Relaxed structures from a DFT study of gaseous SiFCl2Br; name: bromodichlorofluorosilane

They can include metastable forms and fragments. An ion may have rearranged or come apart. Learned potentials proposed many of the starting structures.

The neutral form of SiFCl2Br (1 Br, 2 Cl, 1 F and 1 Si atoms, singlet), relaxed in ωB97X-D3(BJ):
5
pbc="F F F"
Si 0.002 0.074 -0.032
F -0.173 1.25 -1.073
Cl -1.051 0.531 1.622
Cl 1.959 -0.095 0.411
Br -0.737 -1.761 -0.928

The cation of SiFCl2Br (1 Br, 2 Cl, 1 F and 1 Si atoms, charge +1, doublet), relaxed in ωB97X-D3(BJ):
5
pbc="F F F"
Si 0.17 0.209 -0.068
F -0.11 1.273 -1.163
Cl -1.123 0.308 1.483
Cl 2.055 -0.112 0.338
Br -0.991 -1.678 -0.589

The anion of SiFCl2Br (1 Br, 2 Cl, 1 F and 1 Si atoms, charge -1, doublet), relaxed in ωB97X-D3(BJ):
5
pbc="F F F"
Si -0.214 -0.115 0.143
F -0.436 1.066 -0.946
Cl -0.826 1.091 1.901
Cl 1.879 -0.111 0.418
Br -0.402 -1.931 -1.517
